Relaxed structures from a DFT study of these cases:
- a 2-atom Sb cluster on monolayer MoS2
- a single Sb adatom on monolayer MoS2
- a 3-atom Sb cluster on monolayer MoS2
- a 4-atom Sb cluster on monolayer MoS2
- a 5-atom Sb cluster on monolayer MoS2
- a 6-atom Sb cluster on monolayer MoS2

They can include metastable forms and reference structures, such as a clean host or a free molecule. Learned potentials proposed many of the starting structures, and made any amorphous part.

A slab (Mo16S32Sb3, net moment 1 μB), relaxed in rev-vdW-DF2:
51
Lattice="12.6803 0 0 6.3402 10.9815 0 0 0 21.5842" pbc="T T F"
S 1.585 0.915 1.981
S 4.757 0.916 1.984
S 7.925 0.913 1.985
S 11.093 0.912 1.981
S 3.173 3.662 1.983
S 6.34 3.66 1.983
S 9.51 3.667 1.983
S 12.684 3.663 1.976
S 4.755 6.406 1.987
S 7.928 6.403 1.984
S 11.092 6.404 1.991
S 14.265 6.405 1.989
S 6.338 9.152 1.984
S 9.51 9.152 1.981
S 12.681 9.151 1.986
S 15.849 9.151 1.99
Mo 3.17 0.001 3.55
Mo 1.586 2.745 3.547
Mo 7.923 2.744 3.549
Mo 11.103 2.746 3.541
Mo 7.924 8.237 3.547
Mo 0.001 0.002 3.55
Mo 6.34 -0.001 3.554
Mo 9.509 0.002 3.555
Mo 4.755 2.745 3.552
Mo 3.171 5.489 3.555
Mo 6.343 5.49 3.554
Mo 9.504 5.493 3.563
Mo 12.681 5.483 3.555
Mo 4.756 8.236 3.555
Mo 11.094 8.242 3.551
Mo 14.263 8.236 3.557
S 1.586 0.916 5.118
S 4.754 0.914 5.12
S 7.923 0.916 5.124
S 11.097 0.922 5.12
S 9.515 3.648 5.119
S 3.168 3.658 5.121
S 6.343 3.659 5.125
S 12.679 3.652 5.121
S 4.756 6.405 5.124
S 7.916 6.41 5.125
S 11.099 6.414 5.118
S 14.267 6.403 5.124
S 6.341 9.154 5.12
S 9.508 9.155 5.121
S 12.678 9.152 5.126
S 15.851 9.152 5.123
Sb 10.611 3.499 8.19
Sb 8.112 4.873 8.255
Sb 10.474 6.236 8.352

A slab (Mo16S32Sb3, net moment 1 μB), relaxed in PBEsol:
51
Lattice="12.5632 0 0 6.2816 10.8801 0 0 0 21.3849" pbc="T T F"
S 7.845 0.907 1.95
S 1.576 0.908 1.959
S 4.711 0.909 1.961
S 10.996 0.903 1.963
S 3.141 3.626 1.967
S 6.282 3.628 1.961
S 9.419 3.629 1.959
S 12.568 3.632 1.956
S 4.71 6.346 1.962
S 7.852 6.345 1.963
S 10.995 6.347 1.965
S 14.134 6.347 1.965
S 6.283 9.062 1.955
S 9.424 9.067 1.961
S 12.565 9.064 1.96
S 15.704 9.063 1.958
Mo 6.282 0 3.518
Mo 4.716 2.721 3.524
Mo 7.845 2.716 3.519
Mo 11 2.732 3.512
Mo 14.129 2.72 3.522
Mo 3.141 5.441 3.523
Mo 6.28 5.442 3.521
Mo 9.422 5.442 3.521
Mo 12.565 5.44 3.524
Mo 4.715 8.16 3.52
Mo 7.851 8.159 3.519
Mo 10.993 8.162 3.522
Mo 14.132 8.161 3.523
Mo 6.295 10.869 3.516
Mo 9.424 10.878 3.519
Mo 15.692 10.874 3.508
S 10.991 0.905 5.049
S 1.573 0.903 5.08
S 4.719 0.903 5.082
S 7.827 0.915 5.089
S 3.139 3.626 5.08
S 6.285 3.625 5.089
S 9.425 3.629 5.078
S 12.559 3.625 5.085
S 4.711 6.348 5.083
S 7.851 6.348 5.079
S 10.993 6.349 5.08
S 14.135 6.348 5.082
S 6.282 9.065 5.082
S 9.422 9.065 5.08
S 12.565 9.071 5.085
S 15.705 9.068 5.08
Sb 11.489 0.822 7.539
Sb 6.837 1.074 7.646
Sb 9.178 1.014 8.892

A slab (Mo16S32Sb3, net moment 1 μB), relaxed in rev-vdW-DF2:
51
Lattice="12.6803 0 0 6.3402 10.9815 0 0 0 21.5842" pbc="T T F"
S 1.588 0.917 1.981
S 4.756 0.918 1.981
S 7.92 0.915 1.975
S 11.099 0.912 1.99
S 3.17 3.661 1.99
S 6.34 3.663 1.984
S 9.507 3.663 1.984
S 12.684 3.667 1.98
S 4.754 6.405 1.987
S 7.925 6.404 1.987
S 11.097 6.406 1.989
S 14.266 6.406 1.989
S 6.342 9.148 1.979
S 9.512 9.149 1.984
S 12.681 9.148 1.983
S 15.85 9.148 1.982
Mo 6.34 -0.001 3.549
Mo 11.103 2.759 3.546
Mo 9.511 10.979 3.547
Mo 15.839 10.975 3.542
Mo 4.759 2.747 3.554
Mo 7.918 2.741 3.552
Mo 14.261 2.746 3.554
Mo 3.17 5.492 3.557
Mo 6.339 5.493 3.554
Mo 9.51 5.493 3.555
Mo 12.682 5.491 3.557
Mo 4.758 8.237 3.554
Mo 7.925 8.235 3.552
Mo 11.096 8.238 3.555
Mo 14.264 8.237 3.555
Mo 6.354 10.97 3.551
S 1.592 0.912 5.12
S 4.759 0.911 5.119
S 7.902 0.921 5.127
S 11.094 0.914 5.097
S 3.169 3.659 5.123
S 6.342 3.66 5.128
S 9.513 3.662 5.122
S 12.678 3.661 5.127
S 4.755 6.408 5.126
S 7.924 6.407 5.123
S 11.095 6.408 5.124
S 14.266 6.408 5.125
S 6.342 9.147 5.124
S 9.51 9.152 5.121
S 12.682 9.155 5.126
S 15.85 9.152 5.123
Sb 11.587 0.852 7.638
Sb 6.896 1.093 7.787
Sb 9.264 1.045 9.018

A slab (Mo16S32Sb4), relaxed in r2SCAN+rVV10:
52
Lattice="12.6896 0 0 6.3448 10.9895 0 0 0 21.6" pbc="T T F"
S 1.588 0.916 2.001
S 4.758 0.917 2.002
S 7.931 0.913 1.996
S 11.102 0.916 1.995
S 3.173 3.664 2.006
S 6.342 3.666 2.003
S 9.52 3.664 1.995
S 12.691 3.662 1.999
S 4.76 6.411 2.006
S 7.93 6.412 2.001
S 11.103 6.413 1.998
S 14.28 6.41 2
S 6.345 9.156 2.001
S 9.518 9.159 2.001
S 12.688 9.158 1.999
S 15.864 9.157 2
Mo 7.932 2.746 3.549
Mo -0.001 -0.001 3.553
Mo 1.585 2.746 3.559
Mo 4.758 2.746 3.56
Mo 11.103 2.749 3.552
Mo 3.172 5.495 3.56
Mo 6.345 5.495 3.56
Mo 9.517 5.496 3.552
Mo 12.689 5.495 3.551
Mo 4.758 8.243 3.56
Mo 7.932 8.242 3.555
Mo 11.103 8.242 3.556
Mo 14.274 8.242 3.552
Mo 9.517 10.988 3.556
Mo 12.688 10.988 3.553
Mo 15.86 10.988 3.552
S 1.585 0.914 5.113
S 4.76 0.914 5.113
S 7.931 0.918 5.105
S 11.103 0.917 5.099
S 3.172 3.662 5.116
S 6.349 3.661 5.113
S 9.516 3.664 5.103
S 12.689 3.667 5.112
S 4.759 6.412 5.117
S 7.934 6.411 5.113
S 11.105 6.41 5.109
S 14.273 6.412 5.111
S 6.347 9.16 5.113
S 9.518 9.157 5.112
S 12.691 9.158 5.111
S 15.859 9.157 5.113
Sb 12.636 1.653 8.415
Sb 17.579 10.216 8.353
Sb 8.843 0.616 8.618
Sb 10.225 3.027 8.553

A slab (Mo16S32Sb4), relaxed in r2SCAN+rVV10:
52
Lattice="12.6896 0 0 6.3448 10.9895 0 0 0 21.6" pbc="T T F"
S 1.586 0.916 2
S 4.759 0.917 2.001
S 7.931 0.915 2
S 11.103 0.914 2.001
S 3.173 3.664 2.003
S 6.344 3.664 2.002
S 9.517 3.661 1.997
S 12.69 3.662 1.998
S 4.758 6.413 2.005
S 7.929 6.409 1.997
S 11.104 6.41 1.996
S 14.277 6.409 1.999
S 6.342 9.158 1.999
S 9.518 9.159 1.996
S 12.69 9.159 1.997
S 15.863 9.159 2.001
Mo 7.934 8.241 3.549
Mo 0.002 0 3.556
Mo 3.173 -0.001 3.554
Mo 6.345 -0.001 3.555
Mo 9.516 0 3.558
Mo 1.586 2.747 3.556
Mo 4.758 2.747 3.559
Mo 7.931 2.747 3.555
Mo 11.103 2.748 3.554
Mo 3.172 5.496 3.559
Mo 6.345 5.496 3.558
Mo 9.518 5.495 3.551
Mo 12.689 5.495 3.553
Mo 11.103 8.242 3.552
Mo 14.273 8.241 3.552
Mo 17.448 8.245 3.561
S 1.589 0.915 5.114
S 4.758 0.914 5.113
S 7.928 0.916 5.114
S 11.105 0.916 5.113
S 3.171 3.663 5.114
S 6.346 3.663 5.114
S 9.517 3.665 5.108
S 12.689 3.664 5.11
S 4.759 6.412 5.117
S 7.934 6.412 5.109
S 11.102 6.411 5.109
S 14.273 6.411 5.112
S 6.353 9.158 5.109
S 9.518 9.157 5.109
S 12.687 9.157 5.111
S 15.855 9.158 5.111
Sb 17.444 9.769 8.235
Sb 11.072 2.564 8.303
Sb 9.149 0.645 8.873
Sb 12.975 0.671 8.995

A slab (Mo16S32Sb4), relaxed in r2SCAN+rVV10:
52
Lattice="12.6896 0 0 6.3448 10.9895 0 0 0 21.6" pbc="T T F"
S 1.586 0.914 2
S 4.757 0.915 2.004
S 7.93 0.917 2.003
S 11.104 0.916 2
S 3.175 3.663 1.997
S 6.345 3.662 2.003
S 9.516 3.663 2.001
S 12.688 3.664 1.997
S 4.761 6.41 1.997
S 7.931 6.411 2
S 11.103 6.409 1.997
S 14.276 6.411 1.996
S 6.346 9.159 2.001
S 9.516 9.158 2
S 12.69 9.16 1.997
S 15.863 9.159 1.997
Mo 6.344 -0.001 3.558
Mo 9.518 0.001 3.555
Mo 12.689 0.002 3.558
Mo 4.758 2.747 3.558
Mo 7.931 2.747 3.559
Mo 11.104 2.748 3.555
Mo 14.275 2.75 3.55
Mo 3.172 5.495 3.552
Mo 6.346 5.495 3.556
Mo 9.518 5.495 3.555
Mo 12.69 5.495 3.553
Mo 4.758 8.242 3.553
Mo 7.933 8.241 3.557
Mo 11.106 8.241 3.55
Mo 14.276 8.242 3.552
Mo 9.515 10.988 3.56
S 1.583 0.923 5.11
S 4.757 0.915 5.116
S 7.931 0.915 5.114
S 11.102 0.918 5.115
S 3.17 3.665 5.111
S 6.344 3.664 5.114
S 9.519 3.664 5.113
S 12.69 3.665 5.11
S 4.757 6.41 5.109
S 7.932 6.409 5.115
S 11.105 6.41 5.11
S 14.276 6.411 5.11
S 6.344 9.157 5.113
S 9.522 9.152 5.11
S 12.69 9.155 5.111
S 15.861 9.157 5.108
Sb 8.172 10.217 8.242
Sb 4.894 8.333 8.293
Sb 18.272 10.948 8.901
Sb 7.486 7.637 8.977

A slab (Mo16S32Sb4), relaxed in r2SCAN+rVV10:
52
Lattice="12.6896 0 0 6.3448 10.9895 0 0 0 21.6" pbc="T T F"
S 1.586 0.914 1.998
S 4.759 0.916 1.999
S 7.931 0.916 1.999
S 11.104 0.914 1.998
S 3.174 3.664 1.998
S 6.345 3.665 2.001
S 9.516 3.664 1.998
S 12.69 3.663 1.994
S 4.759 6.411 2.004
S 7.93 6.411 2.004
S 11.102 6.411 1.998
S 14.277 6.411 1.998
S 6.345 9.157 2.004
S 9.516 9.157 2.001
S 12.69 9.158 1.999
S 15.863 9.157 2.001
Mo 0 0.001 3.557
Mo 3.173 0 3.555
Mo 6.345 0 3.555
Mo 9.517 0 3.554
Mo 1.587 2.747 3.551
Mo 4.759 2.747 3.555
Mo 7.931 2.747 3.555
Mo 11.103 2.747 3.551
Mo 3.172 5.494 3.557
Mo 6.345 5.495 3.559
Mo 9.518 5.494 3.557
Mo 12.69 5.496 3.551
Mo 4.758 8.242 3.559
Mo 7.931 8.242 3.559
Mo 11.104 8.243 3.554
Mo 14.276 8.243 3.555
S 1.588 0.918 5.111
S 4.759 0.916 5.111
S 7.931 0.916 5.111
S 11.102 0.918 5.111
S 3.171 3.661 5.111
S 6.345 3.661 5.113
S 9.518 3.661 5.111
S 12.69 3.663 5.1
S 4.757 6.41 5.115
S 7.933 6.41 5.115
S 11.106 6.411 5.111
S 14.273 6.411 5.111
S 6.345 9.16 5.115
S 9.519 9.159 5.113
S 12.69 9.158 5.111
S 15.86 9.159 5.113
Sb 12.665 2.037 8.509
Sb 11.277 4.496 8.5
Sb 14.1 4.468 8.517
Sb 12.666 3.668 10.823

A slab (Mo16S32Sb4), relaxed in r2SCAN+rVV10:
52
Lattice="12.6896 0 0 6.3448 10.9895 0 0 0 21.6" pbc="T T F"
S 1.585 0.914 1.998
S 4.759 0.916 1.999
S 7.931 0.915 1.999
S 11.104 0.914 1.999
S 3.173 3.665 1.999
S 6.344 3.665 2.001
S 9.516 3.664 1.998
S 12.69 3.663 1.994
S 4.759 6.411 2.003
S 7.931 6.411 2.004
S 11.102 6.411 1.999
S 14.277 6.411 1.998
S 6.345 9.158 2.004
S 9.516 9.156 2.001
S 12.689 9.158 1.999
S 15.864 9.158 2
Mo 0 0.001 3.557
Mo 3.174 -0.001 3.553
Mo 6.345 0 3.555
Mo 9.517 0 3.555
Mo 1.587 2.748 3.551
Mo 4.758 2.747 3.555
Mo 7.93 2.747 3.554
Mo 11.103 2.747 3.551
Mo 3.172 5.494 3.557
Mo 6.345 5.494 3.559
Mo 9.518 5.494 3.557
Mo 12.689 5.495 3.551
Mo 4.758 8.242 3.559
Mo 7.931 8.242 3.559
Mo 11.104 8.242 3.555
Mo 14.276 8.244 3.554
S 1.589 0.917 5.109
S 4.759 0.916 5.111
S 7.931 0.916 5.111
S 11.103 0.919 5.113
S 3.171 3.661 5.113
S 6.345 3.661 5.112
S 9.517 3.66 5.109
S 12.69 3.663 5.101
S 4.757 6.41 5.115
S 7.933 6.41 5.115
S 11.106 6.41 5.113
S 14.273 6.412 5.109
S 6.345 9.159 5.115
S 9.519 9.159 5.112
S 12.69 9.158 5.111
S 15.861 9.159 5.112
Sb 13.07 2.076 8.518
Sb 11.134 4.13 8.515
Sb 13.88 4.78 8.51
Sb 12.697 3.668 10.829

A slab (Mo16S32Sb4), relaxed in PBEsol:
52
Lattice="12.5632 0 0 6.2816 10.8801 0 0 0 21.3849" pbc="T T F"
S 1.567 0.902 1.965
S 4.706 0.903 1.964
S 7.853 0.906 1.963
S 10.995 0.904 1.964
S 3.142 3.627 1.957
S 6.282 3.628 1.962
S 9.422 3.626 1.96
S 12.563 3.625 1.956
S 4.715 6.349 1.96
S 7.851 6.35 1.963
S 10.992 6.348 1.956
S 14.136 6.348 1.955
S 6.285 9.069 1.971
S 9.416 9.066 1.965
S 12.564 9.068 1.957
S 15.708 9.07 1.96
Mo 9.424 0.001 3.522
Mo 12.561 0.003 3.531
Mo 4.709 2.72 3.519
Mo 7.852 2.72 3.52
Mo 10.994 2.721 3.517
Mo 14.134 2.724 3.514
Mo 3.141 5.441 3.514
Mo 6.283 5.441 3.521
Mo 9.424 5.44 3.517
Mo 12.564 5.441 3.512
Mo 4.71 8.16 3.521
Mo 7.853 8.156 3.53
Mo 10.995 8.159 3.514
Mo 14.134 8.159 3.515
Mo 9.419 10.878 3.527
Mo 12.562 10.878 3.519
S 1.569 0.914 5.081
S 4.712 0.907 5.081
S 7.85 0.907 5.079
S 10.988 0.914 5.086
S 3.139 3.63 5.074
S 6.281 3.625 5.078
S 9.424 3.628 5.077
S 12.564 3.632 5.074
S 4.709 6.348 5.078
S 7.856 6.338 5.085
S 10.997 6.345 5.074
S 14.132 6.346 5.073
S 6.277 9.063 5.096
S 9.427 9.062 5.082
S 12.565 9.064 5.075
S 15.704 9.064 5.078
Sb 5.015 8.356 8.009
Sb 8.227 10.221 8.025
Sb 11.944 0.059 8.748
Sb 7.56 7.666 8.824

A slab (Mo16S32Sb4), relaxed in rev-vdW-DF2:
52
Lattice="12.6803 0 0 6.3402 10.9815 0 0 0 21.5842" pbc="T T F"
S 1.584 0.913 1.985
S 4.753 0.914 1.99
S 7.924 0.916 1.989
S 11.096 0.915 1.985
S 3.173 3.66 1.982
S 6.341 3.659 1.989
S 9.509 3.66 1.987
S 12.678 3.661 1.982
S 4.758 6.407 1.982
S 7.926 6.406 1.985
S 11.095 6.404 1.982
S 14.265 6.406 1.981
S 6.342 9.152 1.987
S 9.508 9.151 1.984
S 12.682 9.154 1.982
S 15.852 9.153 1.982
Mo 14.265 2.749 3.546
Mo 3.169 5.491 3.548
Mo 11.098 8.234 3.546
Mo 14.265 8.235 3.548
Mo 9.512 0.001 3.553
Mo 12.679 0.003 3.556
Mo 4.753 2.745 3.556
Mo 7.925 2.745 3.557
Mo 11.096 2.746 3.553
Mo 6.341 5.492 3.553
Mo 9.511 5.491 3.553
Mo 12.681 5.491 3.55
Mo 4.754 8.235 3.55
Mo 7.927 8.233 3.555
Mo 9.507 10.98 3.557
Mo 12.68 10.98 3.556
S 1.582 0.922 5.119
S 4.753 0.914 5.126
S 7.926 0.914 5.124
S 11.093 0.919 5.126
S 3.167 3.663 5.12
S 6.339 3.662 5.124
S 9.512 3.661 5.124
S 12.681 3.662 5.12
S 4.754 6.406 5.118
S 7.927 6.402 5.126
S 11.098 6.406 5.12
S 14.265 6.406 5.118
S 9.515 9.145 5.119
S 12.681 9.147 5.119
S 6.34 9.15 5.125
S 15.849 9.15 5.117
Sb 5.008 8.395 8.194
Sb 8.291 10.282 8.165
Sb 12.029 0.038 8.858
Sb 7.61 7.677 8.899

A slab (Mo16S32Sb4), relaxed in PBEsol:
52
Lattice="12.5632 0 0 6.2816 10.8801 0 0 0 21.3849" pbc="T T F"
S 1.569 0.906 1.961
S 4.711 0.907 1.96
S 7.852 0.907 1.96
S 10.994 0.906 1.961
S 3.141 3.627 1.961
S 6.282 3.627 1.961
S 9.422 3.628 1.961
S 12.563 3.627 1.959
S 4.711 6.346 1.964
S 7.852 6.346 1.964
S 10.992 6.346 1.961
S 14.134 6.346 1.961
S 6.282 9.067 1.964
S 9.422 9.066 1.961
S 12.563 9.066 1.96
S 15.705 9.066 1.961
Mo 0 0.001 3.522
Mo 3.141 0 3.519
Mo 6.282 0 3.518
Mo 9.422 0 3.519
Mo 1.571 2.72 3.519
Mo 4.711 2.72 3.519
Mo 7.852 2.72 3.519
Mo 10.993 2.72 3.519
Mo 3.14 5.439 3.522
Mo 6.282 5.439 3.521
Mo 9.423 5.439 3.522
Mo 12.563 5.44 3.519
Mo 4.711 8.16 3.522
Mo 7.853 8.16 3.522
Mo 10.993 8.16 3.519
Mo 14.133 8.16 3.519
S 1.571 0.908 5.08
S 4.712 0.906 5.077
S 7.851 0.906 5.077
S 10.992 0.908 5.08
S 3.14 3.625 5.08
S 6.282 3.625 5.078
S 9.423 3.625 5.08
S 12.563 3.627 5.076
S 4.711 6.346 5.08
S 7.852 6.346 5.08
S 10.994 6.347 5.08
S 14.132 6.347 5.08
S 6.282 9.067 5.08
S 9.424 9.067 5.078
S 12.563 9.068 5.077
S 15.703 9.067 5.078
Sb 12.546 2.001 8.363
Sb 13.976 4.432 8.367
Sb 11.156 4.455 8.355
Sb 12.55 3.632 10.677

A slab (Mo16S32Sb4), relaxed in rev-vdW-DF2:
52
Lattice="12.6803 0 0 6.3402 10.9815 0 0 0 21.5842" pbc="T T F"
S 1.585 0.913 1.983
S 4.755 0.915 1.985
S 7.925 0.915 1.985
S 11.096 0.913 1.983
S 3.172 3.662 1.983
S 6.34 3.662 1.986
S 9.509 3.662 1.983
S 12.68 3.66 1.978
S 4.756 6.406 1.989
S 7.925 6.406 1.989
S 11.093 6.407 1.983
S 14.267 6.407 1.983
S 6.34 9.15 1.989
S 9.509 9.15 1.986
S 12.68 9.151 1.985
S 15.852 9.15 1.986
Mo 1.586 2.745 3.548
Mo 11.095 2.745 3.548
Mo 12.68 5.492 3.548
Mo 0 0.001 3.554
Mo 3.171 0 3.552
Mo 6.34 0 3.552
Mo 9.51 0 3.552
Mo 4.756 2.745 3.552
Mo 7.925 2.745 3.552
Mo 3.169 5.49 3.554
Mo 6.34 5.49 3.557
Mo 9.511 5.49 3.554
Mo 4.755 8.236 3.557
Mo 7.926 8.236 3.557
Mo 11.095 8.237 3.552
Mo 14.265 8.237 3.552
S 1.587 0.917 5.121
S 4.755 0.915 5.121
S 7.925 0.915 5.121
S 11.094 0.917 5.12
S 3.169 3.658 5.12
S 6.34 3.659 5.123
S 9.511 3.658 5.12
S 12.68 3.66 5.11
S 4.753 6.405 5.124
S 7.927 6.405 5.125
S 11.098 6.406 5.12
S 14.263 6.406 5.12
S 6.34 9.153 5.125
S 9.512 9.152 5.123
S 12.68 9.152 5.121
S 15.849 9.152 5.123
Sb 12.663 2.018 8.447
Sb 11.258 4.496 8.441
Sb 14.107 4.473 8.45
Sb 12.668 3.664 10.78

A slab (Mo16S32Sb5, net moment 1 μB), relaxed in r2SCAN+rVV10:
53
Lattice="12.6896 0 0 6.3448 10.9895 0 0 0 21.6" pbc="T T F"
S 1.583 0.917 2.003
S 4.757 0.918 1.995
S 7.932 0.918 1.997
S 11.107 0.916 2.002
S 3.17 3.662 2.005
S 6.344 3.664 2.004
S 9.517 3.662 2.003
S 12.691 3.659 1.999
S 4.758 6.41 2.005
S 7.928 6.41 2.003
S 11.101 6.408 1.992
S 14.28 6.411 1.996
S 6.343 9.161 2.005
S 9.513 9.159 1.992
S 12.693 9.158 1.991
S 15.865 9.157 1.998
Mo 12.691 5.498 3.546
Mo 11.106 8.243 3.543
Mo 12.691 10.987 3.548
Mo 0.001 0.001 3.563
Mo 3.173 -0.001 3.551
Mo 4.757 2.746 3.557
Mo 7.931 2.747 3.559
Mo 11.104 2.748 3.559
Mo 14.274 2.746 3.562
Mo 6.344 5.495 3.562
Mo 9.518 5.495 3.556
Mo 15.86 5.496 3.559
Mo 7.931 8.243 3.555
Mo 14.277 8.242 3.552
Mo 17.447 8.243 3.559
Mo 15.861 10.988 3.551
S 1.59 0.913 5.124
S 4.762 0.911 5.102
S 7.93 0.912 5.11
S 11.097 0.913 5.113
S 3.172 3.663 5.117
S 6.345 3.661 5.117
S 9.517 3.665 5.116
S 12.688 3.674 5.107
S 4.757 6.412 5.117
S 7.934 6.412 5.115
S 11.106 6.415 5.106
S 14.272 6.414 5.111
S 6.345 9.156 5.119
S 9.524 9.156 5.097
S 12.689 9.157 5.106
S 15.859 9.158 5.113
Sb 12.455 2.073 8.323
Sb 4.101 1.06 8.519
Sb 2.233 3.125 8.506
Sb 9.11 9.738 8.557
Sb 6.448 10.387 8.693

A slab (Mo16S32Sb5, net moment 1 μB), relaxed in r2SCAN+rVV10:
53
Lattice="12.6896 0 0 6.3448 10.9895 0 0 0 21.6" pbc="T T F"
S 1.585 0.918 1.999
S 4.755 0.919 1.994
S 7.934 0.919 1.996
S 11.103 0.918 2.002
S 3.173 3.665 2.003
S 6.348 3.665 2.004
S 9.519 3.662 2.006
S 12.688 3.662 2.004
S 4.76 6.41 2.007
S 7.932 6.407 2.001
S 11.103 6.407 1.995
S 14.278 6.409 2.003
S 6.342 9.157 2.001
S 9.515 9.161 1.993
S 12.692 9.156 1.991
S 15.864 9.157 2.003
Mo 6.341 -0.001 3.543
Mo 11.101 8.245 3.543
Mo 0 -0.001 3.553
Mo 3.171 0.001 3.552
Mo 9.516 0 3.556
Mo 1.587 2.746 3.556
Mo 4.758 2.745 3.555
Mo 7.932 2.746 3.559
Mo 11.103 2.746 3.563
Mo 3.172 5.494 3.561
Mo 6.346 5.494 3.56
Mo 9.518 5.494 3.557
Mo 12.688 5.494 3.555
Mo 4.759 8.242 3.561
Mo 7.932 8.244 3.551
Mo 14.274 8.242 3.555
S 1.587 0.914 5.112
S 4.759 0.913 5.107
S 7.923 0.911 5.1
S 11.106 0.911 5.113
S 3.174 3.66 5.114
S 6.344 3.661 5.114
S 9.518 3.663 5.125
S 12.693 3.663 5.115
S 4.759 6.411 5.117
S 7.934 6.416 5.11
S 11.104 6.42 5.098
S 14.273 6.412 5.114
S 6.349 9.159 5.113
S 9.519 9.159 5.106
S 12.685 9.161 5.104
S 15.859 9.159 5.115
Sb 9.108 1.401 8.356
Sb 11.163 5.402 8.42
Sb 8.523 5.811 8.535
Sb 7.263 3.335 8.569
Sb 11.481 2.698 8.671

A slab (Mo16S32Sb5, net moment 1 μB), relaxed in r2SCAN+rVV10:
53
Lattice="12.6896 0 0 6.3448 10.9895 0 0 0 21.6" pbc="T T F"
S 1.59 0.913 1.996
S 4.758 0.915 2.004
S 7.931 0.916 2.004
S 11.103 0.913 1.997
S 3.175 3.665 1.997
S 6.346 3.663 2.004
S 9.514 3.664 2.001
S 12.689 3.665 1.993
S 4.758 6.406 1.997
S 7.931 6.412 2.004
S 11.101 6.412 1.998
S 14.277 6.411 1.998
S 6.349 9.156 1.995
S 9.515 9.159 2.002
S 12.688 9.16 2
S 15.859 9.161 1.995
Mo 1.587 2.749 3.547
Mo 17.446 8.241 3.545
Mo 3.173 -0.001 3.56
Mo 6.345 -0.001 3.559
Mo 4.758 2.748 3.558
Mo 7.932 2.747 3.56
Mo 11.105 2.748 3.551
Mo 3.172 5.494 3.556
Mo 6.344 5.495 3.559
Mo 9.518 5.496 3.558
Mo 12.689 5.496 3.551
Mo 7.93 8.244 3.561
Mo 11.104 8.242 3.554
Mo 14.275 8.243 3.553
Mo 6.349 10.987 3.553
Mo 15.862 10.988 3.556
S 1.585 0.917 5.109
S 4.759 0.917 5.117
S 7.933 0.914 5.117
S 11.108 0.915 5.102
S 3.169 3.662 5.113
S 6.343 3.663 5.115
S 9.521 3.663 5.111
S 12.69 3.666 5.107
S 4.757 6.414 5.111
S 7.931 6.41 5.117
S 11.106 6.411 5.112
S 14.273 6.411 5.109
S 6.338 9.158 5.11
S 9.519 9.157 5.116
S 12.69 9.156 5.113
S 15.863 9.154 5.111
Sb 7.476 10.302 8.123
Sb 10.93 2.221 8.454
Sb 13.763 2.063 8.819
Sb 17.443 10.393 8.924
Sb 11.939 1.308 10.912

A slab (Mo16S32Sb5, net moment 1 μB), relaxed in r2SCAN+rVV10:
53
Lattice="12.6896 0 0 6.3448 10.9895 0 0 0 21.6" pbc="T T F"
S 1.585 0.914 1.998
S 4.76 0.913 1.996
S 7.932 0.913 1.999
S 11.104 0.914 2.002
S 3.172 3.665 1.996
S 6.345 3.667 1.996
S 9.517 3.663 1.996
S 12.689 3.663 2.001
S 4.758 6.411 2.004
S 7.929 6.411 2.001
S 11.104 6.412 1.997
S 14.277 6.411 2.001
S 6.343 9.159 2.004
S 9.516 9.158 1.997
S 12.692 9.159 1.999
S 15.864 9.158 2.002
Mo 4.76 2.747 3.549
Mo 0.001 0.002 3.559
Mo 3.173 0 3.553
Mo 6.346 0 3.557
Mo 9.517 0 3.558
Mo 1.589 2.746 3.553
Mo 7.93 2.747 3.551
Mo 11.1 2.747 3.555
Mo 3.171 5.493 3.558
Mo 6.345 5.494 3.558
Mo 9.518 5.494 3.554
Mo 12.688 5.498 3.555
Mo 4.758 8.242 3.56
Mo 7.931 8.243 3.556
Mo 11.103 8.243 3.552
Mo 14.277 8.243 3.556
S 1.591 0.917 5.11
S 4.758 0.918 5.109
S 7.931 0.918 5.111
S 11.102 0.918 5.116
S 3.175 3.659 5.109
S 6.344 3.661 5.11
S 9.513 3.662 5.108
S 12.688 3.664 5.108
S 4.757 6.408 5.116
S 7.934 6.41 5.114
S 11.103 6.414 5.109
S 14.273 6.41 5.114
S 6.346 9.159 5.116
S 9.518 9.158 5.111
S 12.689 9.157 5.111
S 15.861 9.158 5.115
Sb 11.395 4.404 8.279
Sb 12.903 1.966 8.413
Sb 14.262 4.415 8.406
Sb 13.708 3.128 10.925
Sb 11.252 4.49 11.118

A slab (Mo16S32Sb5, net moment 1 μB), relaxed in PBEsol:
53
Lattice="12.5632 0 0 6.2816 10.8801 0 0 0 21.3849" pbc="T T F"
S 10.989 6.345 1.949
S 12.565 9.067 1.946
S 1.568 0.908 1.972
S 4.706 0.911 1.96
S 7.853 0.91 1.953
S 11.001 0.907 1.963
S 3.137 3.622 1.973
S 6.275 3.626 1.968
S 9.423 3.625 1.962
S 12.567 3.618 1.961
S 4.711 6.346 1.966
S 14.14 6.344 1.951
S 7.847 6.35 1.966
S 6.284 9.072 1.97
S 9.415 9.07 1.957
S 15.711 9.066 1.953
Mo 0 0.002 3.534
Mo 3.142 -0.001 3.522
Mo 4.708 2.718 3.53
Mo 7.852 2.718 3.52
Mo 10.993 2.72 3.524
Mo 14.131 2.718 3.535
Mo 6.28 5.44 3.526
Mo 9.423 5.441 3.517
Mo 12.565 5.444 3.504
Mo 15.701 5.442 3.523
Mo 7.851 8.163 3.526
Mo 10.997 8.16 3.504
Mo 14.136 8.16 3.507
Mo 17.273 8.161 3.522
Mo 12.566 10.876 3.508
Mo 15.703 10.878 3.509
S 1.571 0.904 5.107
S 4.719 0.896 5.072
S 7.853 0.901 5.072
S 10.984 0.905 5.082
S 3.137 3.631 5.092
S 6.286 3.626 5.085
S 9.421 3.629 5.081
S 12.559 3.639 5.076
S 4.708 6.349 5.082
S 7.856 6.344 5.083
S 10.998 6.35 5.068
S 14.127 6.354 5.073
S 6.277 9.065 5.093
S 9.434 9.063 5.071
S 12.569 9.062 5.066
S 15.697 9.067 5.073
Sb 12.357 2.043 8.03
Sb 4.126 0.997 8.26
Sb 2.284 3.056 8.267
Sb 9.045 9.569 8.327
Sb 6.418 10.283 8.543
